Rb3NaCl3I (Pm-3m)

Rb3NaCl3I was modelled from Rb3KCl3I (Pm-3m; itself a randomly generated crystal) by replacing K by Na.

PBE: plane-wave DFT (VASP), gave the structure
HSE06@PBE: hybrid DFT (GPAW), at the PBE geometry
rSCAN: meta-GGA DFT (GPAW), relaxed for itself
revPBE: plane-wave DFT (Quantum ESPRESSO), relaxed for itself

Computing times, on virtual CPUs of a shared server
Method | k-points | One run
PBE (VASP) | 4×4×4 | not given
revPBE (Quantum ESPRESSO) | 4×4×4 | not given
rSCAN (GPAW) | 4×4×4 | 6.2 min on 4 CPUs
HSE06@PBE (GPAW) | 2×2×2 | 31 s on 2 CPUs
One run is the wall time to compute the 8-atom cell from scratch, at fixed geometry with those k-points, plus any analysis of its bands, orbitals and charges, which differs between methods.

A machine-learned potential finds that this structure, once disturbed, distorts and gains at least 36 meV per atom. Spin-orbit coupling is left out of the properties listed below, though the crystal holds I. The formation energy's elemental references include the I2 molecule.

The crystal is cubic (Pm-3m). Its primitive cell in extended XYZ format, in Å:
8
Lattice="6.8241 0 0 0 6.8241 0 0 0 6.8241" pbc="T T T"
Cl 3.412 3.412 0
Cl 3.412 0 3.412
Cl 0 3.412 3.412
Na 3.412 3.412 3.412
Rb 0 3.412 0
Rb 0 0 3.412
Rb 3.412 0 0
I 0 0 0

Rb has 4 Cl at 3.41 and 2 I at 3.41 Å; Na has 6 Cl at 3.41 Å.

At 0 K, PBE finds it unstable, with imaginary vibration at the zone centre (down to 115i cm⁻¹).

Property | Method and value
Band gap (eV) | PBE gives 3.77, HSE06@PBE gives 4.76, rSCAN gives 4.39, revPBE gives 3.98
Formation energy (eV/atom) | PBE gives −1.727, rSCAN gives −1.934
Volume per atom (Å³) | PBE gives 39.72, rSCAN gives 38.35, revPBE gives 42.78
Bulk modulus (GPa) | PBE gives 13
Harmonic-mean electron mass (m_e) | PBE gives 0.474
Harmonic-mean hole mass (m_e) | PBE gives 1.25

In PBE the gap is direct; the valence edge is mainly I p; the conduction edge is mainly Na s and Cl s.